Relaxed crystal structures

HfNbCu2 (Pm-3m), relaxed in r2SCAN:
{"group": "Pm-3m", "cell": {"a": 6.32}, "sites": [["Hf", "1a", 0, 0, 0], ["Hf", "3d", 0.5, 0, 0], ["Nb", "1b", 0.5, 0.5, 0.5], ["Nb", "3c", 0, 0.5, 0.5], ["Cu", "8g", 0.2525, 0.2525, 0.2525]]}

HfNbCu2 (P4mm), relaxed in r2SCAN:
{"group": "P4mm", "cell": {"a": 3.215, "c": 6.13}, "sites": [["Hf", "1a", 0, 0, 0], ["Cu", "1b", 0.5, 0.5, 0.2521], ["Cu", "1a", 0, 0, 0.4512], ["Nb", "1b", 0.5, 0.5, 0.6888]]}

HfNbCu2 (P3m1), relaxed in r2SCAN:
{"group": "P3m1", "cell": {"a": 5.032, "c": 8.558}, "sites": [["Nb", "1a", 0, 0, 0], ["Nb", "1a", 0, 0, 0.5019], ["Nb", "1b", "1/3", "2/3", 0.0612], ["Hf", "1b", "1/3", "2/3", 0.426], ["Hf", "1c", "2/3", "1/3", 0.5644], ["Hf", "1c", "2/3", "1/3", 0.9395], ["Cu", "3d", 0.8284, 0.1716, 0.2496], ["Cu", "3d", 0.1719, 0.8281, 0.7511]]}

HfNbCu2 (P4mm), relaxed in r2SCAN:
{"group": "P4mm", "cell": {"a": 3.277, "c": 116.76}, "sites": [["Hf", "1a", 0, 0, 0], ["Cu", "1b", 0.5, 0.5, 0.0131], ["Cu", "1a", 0, 0, 0.0236], ["Hf", "1b", 0.5, 0.5, 0.0361], ["Cu", "1a", 0, 0, 0.0488], ["Cu", "1b", 0.5, 0.5, 0.0592], ["Hf", "1a", 0, 0, 0.0719], ["Cu", "1b", 0.5, 0.5, 0.0845], ["Cu", "1a", 0, 0, 0.0949], ["Hf", "1b", 0.5, 0.5, 0.1076], ["Cu", "1a", 0, 0, 0.1203], ["Cu", "1b", 0.5, 0.5, 0.1306], ["Hf", "1a", 0, 0, 0.1433], ["Cu", "1b", 0.5, 0.5, 0.156], ["Cu", "1a", 0, 0, 0.1663], ["Hf", "1b", 0.5, 0.5, 0.179], ["Cu", "1a", 0, 0, 0.1917], ["Cu", "1b", 0.5, 0.5, 0.202], ["Hf", "1a", 0, 0, 0.2147], ["Cu", "1b", 0.5, 0.5, 0.2274], ["Cu", "1a", 0, 0, 0.2378], ["Hf", "1b", 0.5, 0.5, 0.2504], ["Cu", "1a", 0, 0, 0.2631], ["Cu", "1b", 0.5, 0.5, 0.2735], ["Hf", "1a", 0, 0, 0.2861], ["Cu", "1b", 0.5, 0.5, 0.2988], ["Cu", "1a", 0, 0, 0.3092], ["Hf", "1b", 0.5, 0.5, 0.3218], ["Cu", "1a", 0, 0, 0.3345], ["Cu", "1b", 0.5, 0.5, 0.3449], ["Hf", "1a", 0, 0, 0.3575], ["Cu", "1b", 0.5, 0.5, 0.3702], ["Cu", "1a", 0, 0, 0.3806], ["Hf", "1b", 0.5, 0.5, 0.3932], ["Cu", "1a", 0, 0, 0.4059], ["Cu", "1b", 0.5, 0.5, 0.4163], ["Hf", "1a", 0, 0, 0.4289], ["Cu", "1b", 0.5, 0.5, 0.4416], ["Cu", "1a", 0, 0, 0.452], ["Hf", "1b", 0.5, 0.5, 0.4646], ["Cu", "1a", 0, 0, 0.4773], ["Cu", "1b", 0.5, 0.5, 0.4877], ["Hf", "1a", 0, 0, 0.5003], ["Cu", "1b", 0.5, 0.5, 0.513], ["Cu", "1a", 0, 0, 0.5234], ["Hf", "1b", 0.5, 0.5, 0.536], ["Cu", "1a", 0, 0, 0.5487], ["Cu", "1b", 0.5, 0.5, 0.5591], ["Hf", "1a", 0, 0, 0.5718], ["Cu", "1b", 0.5, 0.5, 0.5844], ["Cu", "1a", 0, 0, 0.5948], ["Hf", "1b", 0.5, 0.5, 0.6075], ["Cu", "1a", 0, 0, 0.6201], ["Cu", "1b", 0.5, 0.5, 0.6305], ["Hf", "1a", 0, 0, 0.6432], ["Cu", "1b", 0.5, 0.5, 0.6558], ["Cu", "1a", 0, 0, 0.6662], ["Hf", "1b", 0.5, 0.5, 0.6789], ["Cu", "1a", 0, 0, 0.6915], ["Cu", "1b", 0.5, 0.5, 0.7019], ["Nb", "1a", 0, 0, 0.7145], ["Nb", "1b", 0.5, 0.5, 0.7281], ["Nb", "1a", 0, 0, 0.742], ["Nb", "1b", 0.5, 0.5, 0.7567], ["Nb", "1a", 0, 0, 0.7708], ["Nb", "1b", 0.5, 0.5, 0.785], ["Nb", "1a", 0, 0, 0.7994], ["Nb", "1b", 0.5, 0.5, 0.8136], ["Nb", "1a", 0, 0, 0.8279], ["Nb", "1b", 0.5, 0.5, 0.8422], ["Nb", "1a", 0, 0, 0.8564], ["Nb", "1b", 0.5, 0.5, 0.8707], ["Nb", "1a", 0, 0, 0.885], ["Nb", "1b", 0.5, 0.5, 0.8992], ["Nb", "1a", 0, 0, 0.9135], ["Nb", "1b", 0.5, 0.5, 0.9278], ["Nb", "1a", 0, 0, 0.942], ["Nb", "1b", 0.5, 0.5, 0.9564], ["Nb", "1a", 0, 0, 0.9707], ["Nb", "1b", 0.5, 0.5, 0.9845]]}

HfNbCu2 (R3m), relaxed in r2SCAN:
{"group": "R3m", "cell": {"a": 5.073, "c": 41.674}, "sites": [["Cu", "3a", 0, 0, 0], ["Hf", "3a", 0, 0, 0.3426], ["Nb", "3a", 0, 0, 0.4108], ["Nb", "3a", 0, 0, 0.4687], ["Nb", "3a", 0, 0, 0.5325], ["Nb", "3a", 0, 0, 0.5903], ["Hf", "3a", 0, 0, 0.6581], ["Hf", "3a", 0, 0, 0.1084], ["Nb", "3a", 0, 0, 0.228], ["Hf", "3a", 0, 0, 0.7736], ["Hf", "3a", 0, 0, 0.8924], ["Cu", "9b", 0.8333, 0.1667, 0.0481], ["Cu", "9b", 0.8343, 0.1657, 0.1677], ["Cu", "9b", 0.8346, 0.1654, 0.2855]]}

HfCu2 (P63/mmc), no spin, relaxed in r2SCAN:
{"group": "P6_3/mmc", "cell": {"a": 5, "c": 8.047}, "sites": [["Cu", "2a", 0, 0, 0], ["Hf", "4f", "1/3", "2/3", 0.0474], ["Cu", "6h", 0.8314, 0.6628, 0.25]]}

HfNbCu2 (P-1), relaxed in r2SCAN:
{"group": "P-1", "cell": {"a": 4.771, "b": 4.795, "c": 62.659, "alpha": 92.07, "beta": 88.08, "gamma": 119.84}, "sites": [["Cu", "2i", 0.5271, 0.6814, 0.0149], ["Cu", "2i", 0.8507, 0.3287, 0.0149], ["Hf", "2i", 0.1896, 0.0078, 0.023], ["Cu", "2i", 0.6802, 0.0166, 0.0492], ["Cu", "2i", 0.18, 0.5167, 0.0492], ["Cu", "2i", 0.6801, 0.5166, 0.0492], ["Hf", "2i", 0.1712, 0.0255, 0.0753], ["Cu", "2i", 0.5099, 0.7051, 0.0835], ["Cu", "2i", 0.8333, 0.3514, 0.0836], ["Cu", "2i", 0.8885, 0.7152, 0.1132], ["Cu", "2i", 0.2118, 0.3613, 0.1132], ["Hf", "2i", 0.5505, 0.041, 0.1216], ["Cu", "2i", 0.0412, 0.0495, 0.1477], ["Cu", "2i", 0.5419, 0.5489, 0.1475], ["Cu", "2i", 0.0425, 0.5501, 0.1475], ["Hf", "2i", 0.5304, 0.0577, 0.174], ["Cu", "2i", 0.8686, 0.732, 0.1818], ["Cu", "2i", 0.1971, 0.3881, 0.1818], ["Cu", "2i", 0.2502, 0.7426, 0.2121], ["Cu", "2i", 0.5769, 0.3956, 0.2122], ["Hf", "2i", 0.9161, 0.0714, 0.2185], ["Cu", "2i", 0.4007, 0.0792, 0.2463], ["Cu", "2i", 0.9002, 0.5774, 0.2469], ["Cu", "2i", 0.4016, 0.5803, 0.2469], ["Hf", "2i", 0.8963, 0.0849, 0.2682], ["Cu", "2i", 0.2256, 0.7565, 0.2826], ["Hf", "2i", 0.5558, 0.426, 0.294], ["Nb", "2i", 0.8831, 0.0968, 0.3129], ["Hf", "2i", 0.2129, 0.7685, 0.3254], ["Nb", "2i", 0.5418, 0.4403, 0.3412], ["Nb", "2i", 0.8718, 0.1127, 0.3546], ["Nb", "2i", 0.2008, 0.7862, 0.3721], ["Nb", "2i", 0.5323, 0.46, 0.3855], ["Hf", "2i", 0.8613, 0.1313, 0.4007], ["Nb", "2i", 0.1894, 0.8027, 0.4174], ["Nb", "2i", 0.5188, 0.4751, 0.4312], ["Nb", "2i", 0.848, 0.1486, 0.4459], ["Hf", "2i", 0.1761, 0.8209, 0.463], ["Nb", "2i", 0.5051, 0.4923, 0.4784], ["Nb", "2i", 0.8358, 0.1638, 0.4908]]}

HfNbCu2 (R3m), relaxed in r2SCAN:
{"group": "R3m", "cell": {"a": 5.062, "c": 108.914}, "sites": [["Cu", "3a", 0, 0, 0], ["Cu", "3a", 0, 0, 0.4999], ["Nb", "3a", 0, 0, 0.2498], ["Nb", "3a", 0, 0, 0.7499], ["Hf", "3a", 0, 0, 0.3375], ["Nb", "3a", 0, 0, 0.3636], ["Nb", "3a", 0, 0, 0.3855], ["Hf", "3a", 0, 0, 0.4121], ["Hf", "3a", 0, 0, 0.0878], ["Nb", "3a", 0, 0, 0.1144], ["Nb", "3a", 0, 0, 0.1363], ["Hf", "3a", 0, 0, 0.1622], ["Hf", "3a", 0, 0, 0.8376], ["Nb", "3a", 0, 0, 0.8635], ["Nb", "3a", 0, 0, 0.8854], ["Hf", "3a", 0, 0, 0.912], ["Hf", "3a", 0, 0, 0.5877], ["Nb", "3a", 0, 0, 0.6145], ["Nb", "3a", 0, 0, 0.6365], ["Hf", "3a", 0, 0, 0.6625], ["Nb", "3a", 0, 0, 0.0404], ["Hf", "3a", 0, 0, 0.7078], ["Nb", "3a", 0, 0, 0.4596], ["Hf", "3a", 0, 0, 0.792], ["Hf", "3a", 0, 0, 0.2078], ["Nb", "3a", 0, 0, 0.5402], ["Hf", "3a", 0, 0, 0.2921], ["Hf", "3a", 0, 0, 0.9594], ["Cu", "9b", 0.8321, 0.1679, 0.0184], ["Cu", "9b", 0.8366, 0.1634, 0.0634], ["Cu", "9b", 0.4966, 0.5034, 0.1031], ["Cu", "9b", 0.5014, 0.4986, 0.1482], ["Cu", "9b", 0.1653, 0.8347, 0.1849], ["Cu", "9b", 0.17, 0.83, 0.23], ["Cu", "9b", 0.8303, 0.1697, 0.2696], ["Cu", "9b", 0.8351, 0.1649, 0.3151]]}

HfNbCu2 (C2), relaxed in r2SCAN:
{"group": "C2", "cell": {"a": 5.044, "b": 8.734, "c": 31.093, "beta": 93.36}, "sites": [["Hf", "2a", 0, 0.3333, 0], ["Nb", "2a", 0, 0.6669, 0], ["Nb", "4c", 0.0138, -0.0001, 0.0392], ["Cu", "4c", 0.0288, 0.5008, 0.0804], ["Cu", "4c", 0.2801, 0.2495, 0.0804], ["Cu", "4c", 0.2777, 0.7496, 0.0804], ["Nb", "4c", 0.0441, -0.0001, 0.1231], ["Hf", "4c", 0.0583, 0.3334, 0.162], ["Hf", "4c", 0.0584, 0.6667, 0.1622], ["Nb", "4c", 0.0728, 0.0001, 0.2019], ["Cu", "4c", 0.0875, 0.5002, 0.2434], ["Cu", "4c", 0.3376, 0.2501, 0.2434], ["Cu", "4c", 0.3374, 0.75, 0.2434], ["Nb", "4c", 0.1034, 0.0001, 0.2867], ["Hf", "4c", 0.1163, 0.3336, 0.3243], ["Hf", "4c", 0.1162, 0.6665, 0.3242], ["Nb", "4c", 0.1313, 0, 0.3644], ["Cu", "4c", 0.145, 0.5001, 0.4046], ["Cu", "4c", 0.394, 0.2508, 0.4042], ["Cu", "4c", 0.3939, 0.7494, 0.4042], ["Hf", "4c", 0.1694, 0.0001, 0.4564], ["Cu", "4c", 0.168, 0.3357, 0.4707], ["Cu", "4c", 0.168, 0.6645, 0.4707]]}

Hf2Nb2Cu3 (P6/mmm), no spin, relaxed in r2SCAN:
{"group": "P6/mmm", "cell": {"a": 5.093, "c": 5.028}, "sites": [["Hf", "2c", "1/3", "2/3", 0], ["Nb", "2e", 0, 0, 0.2415], ["Cu", "3g", 0.5, 0, 0.5]]}

HfCu2 (Imma), no spin, relaxed in r2SCAN:
{"group": "Imma", "cell": {"a": 4.215, "b": 5.76, "c": 7.316}, "sites": [["Hf", "4e", 0, 0.25, 0.5162], ["Cu", "8h", 0, 0.0195, 0.1663]]}

HfNbCu2 (Pm), relaxed in r2SCAN:
{"group": "Pm", "cell": {"a": 2.881, "b": 4.306, "c": 100.971, "beta": 90.42}, "sites": [["Hf", "1a", 0, 0, 0], ["Cu", "1b", 0.5314, 0.5, 0.0102], ["Cu", "1a", 0.5211, 0, 0.023], ["Hf", "1b", 0.0325, 0.5, 0.0347], ["Cu", "1a", 0.5372, 0, 0.0469], ["Cu", "1b", 0.5371, 0.5, 0.0586], ["Hf", "1a", 0.0408, 0, 0.0707], ["Cu", "1b", 0.544, 0.5, 0.0827], ["Cu", "1a", 0.5472, 0, 0.0946], ["Hf", "1b", 0.0505, 0.5, 0.1066], ["Cu", "1a", 0.5537, 0, 0.1186], ["Cu", "1b", 0.5568, 0.5, 0.1305], ["Hf", "1a", 0.0598, 0, 0.1425], ["Cu", "1b", 0.5629, 0.5, 0.1545], ["Cu", "1a", 0.566, 0, 0.1664], ["Hf", "1b", 0.0691, 0.5, 0.1784], ["Cu", "1a", 0.5722, 0, 0.1904], ["Cu", "1b", 0.5752, 0.5, 0.2023], ["Hf", "1a", 0.0783, 0, 0.2143], ["Cu", "1b", 0.5814, 0.5, 0.2263], ["Cu", "1a", 0.5844, 0, 0.2382], ["Hf", "1b", 0.0875, 0.5, 0.2502], ["Cu", "1a", 0.5906, 0, 0.2622], ["Cu", "1b", 0.5937, 0.5, 0.2741], ["Hf", "1a", 0.0968, 0, 0.2861], ["Cu", "1b", 0.5999, 0.5, 0.2981], ["Cu", "1a", 0.603, 0, 0.31], ["Hf", "1b", 0.106, 0.5, 0.322], ["Cu", "1a", 0.6091, 0, 0.334], ["Cu", "1b", 0.6122, 0.5, 0.3459], ["Hf", "1a", 0.1153, 0, 0.3579], ["Cu", "1b", 0.6184, 0.5, 0.37], ["Cu", "1a", 0.6215, 0, 0.3818], ["Hf", "1b", 0.1245, 0.5, 0.3938], ["Cu", "1a", 0.6276, 0, 0.4059], ["Cu", "1b", 0.6307, 0.5, 0.4177], ["Hf", "1a", 0.1338, 0, 0.4297], ["Cu", "1b", 0.6368, 0.5, 0.4418], ["Cu", "1a", 0.6399, 0, 0.4536], ["Hf", "1b", 0.1429, 0.5, 0.4657], ["Cu", "1a", 0.646, 0, 0.4777], ["Cu", "1b", 0.6491, 0.5, 0.4895], ["Hf", "1a", 0.1521, 0, 0.5016], ["Cu", "1b", 0.6551, 0.5, 0.5136], ["Cu", "1a", 0.6582, 0, 0.5254], ["Hf", "1b", 0.1612, 0.5, 0.5375], ["Cu", "1a", 0.6643, 0, 0.5495], ["Cu", "1b", 0.6674, 0.5, 0.5613], ["Hf", "1a", 0.1704, 0, 0.5734], ["Cu", "1b", 0.6735, 0.5, 0.5854], ["Cu", "1a", 0.6767, 0, 0.5972], ["Hf", "1b", 0.1798, 0.5, 0.6092], ["Cu", "1a", 0.6828, 0, 0.6213], ["Cu", "1b", 0.6862, 0.5, 0.6331], ["Hf", "1a", 0.1892, 0, 0.6451], ["Cu", "1b", 0.6939, 0.5, 0.6572], ["Cu", "1a", 0.6946, 0, 0.669], ["Hf", "1b", 0.2003, 0.5, 0.6812], ["Cu", "1a", 0.72, 0, 0.6928], ["Cu", "1b", 0.694, 0.5, 0.7054], ["Nb", "1a", 0.2558, 0, 0.7156], ["Nb", "1b", 0.9893, 0.5, 0.7308], ["Nb", "1a", 0.6875, 0, 0.7438], ["Nb", "1b", 0.3646, 0.5, 0.7587], ["Nb", "1a", 1.0525, 0, 0.7725], ["Nb", "1b", -0.263, 0.5, 0.7865], ["Nb", "1a", 0.4179, 0, 0.8007], ["Nb", "1b", 1.1049, 0.5, 0.8147], ["Nb", "1a", -0.2077, 0, 0.8288], ["Nb", "1b", 0.4755, 0.5, 0.843], ["Nb", "1a", 1.164, 0, 0.857], ["Nb", "1b", -0.1499, 0.5, 0.8711], ["Nb", "1a", 0.5338, 0, 0.8853], ["Nb", "1b", 0.2241, 0.5, 0.8993], ["Nb", "1a", 0.9073, 0, 0.9134], ["Nb", "1b", 0.59, 0.5, 0.9277], ["Nb", "1a", 0.2849, 0, 0.9415], ["Nb", "1b", 0.9571, 0.5, 0.9557], ["Nb", "1a", 0.6463, 0, 0.9702], ["Nb", "1b", 0.3494, 0.5, 0.9831]]}

HfNbCu2 (Pccm), relaxed in r2SCAN:
{"group": "Pccm", "cell": {"a": 6.374, "b": 17.074, "c": 4.607}, "sites": [["Hf", "4q", 0.3251, 0.2229, 0], ["Hf", "4q", 0.3346, 0.428, 0], ["Nb", "4q", 0.1246, 0.0671, 0], ["Nb", "4q", 0.3836, 0.9269, 0], ["Cu", "4k", 0, 0.318, 0.25], ["Cu", "4q", 0.1087, 0.5588, 0], ["Cu", "4q", 0.1168, 0.8058, 0], ["Cu", "4q", 0.3571, 0.6778, 0]]}

HfCu2 (Cmme), no spin, relaxed in r2SCAN:
{"group": "Cmme", "cell": {"a": 4.669, "b": 12.326, "c": 6.21}, "sites": [["Hf", "8m", 0, 0.1031, 0.333], ["Cu", "4e", 0.25, 0.25, 0], ["Cu", "4g", 0, 0.25, 0.6399], ["Cu", "8m", 0, 0.0807, 0.8852]]}

HfNbCu2 (Pccm), no spin, relaxed in r2SCAN:
{"group": "Pccm", "cell": {"a": 6.332, "b": 34.14, "c": 4.643}, "sites": [["Nb", "4q", 0.3758, 0.0347, 0], ["Nb", "4q", 0.8738, 0.0353, 0], ["Nb", "4q", 0.1242, 0.1043, 0], ["Nb", "4q", 0.6181, 0.1068, 0], ["Hf", "4q", 0.3249, 0.1823, 0], ["Hf", "4q", 0.3347, 0.2847, 0], ["Hf", "4q", 0.6671, 0.3576, 0], ["Hf", "4q", 0.6669, 0.463, 0], ["Cu", "4q", 0.882, 0.168, 0], ["Cu", "4k", 0, 0.23, 0.25], ["Cu", "4q", 0.6432, 0.2319, 0], ["Cu", "4q", 0.8889, 0.2916, 0], ["Cu", "4q", 0.1109, 0.3499, 0], ["Cu", "4k", 0, 0.4106, 0.25], ["Cu", "4q", 0.3594, 0.4103, 0], ["Cu", "4q", 0.1131, 0.4712, 0]]}
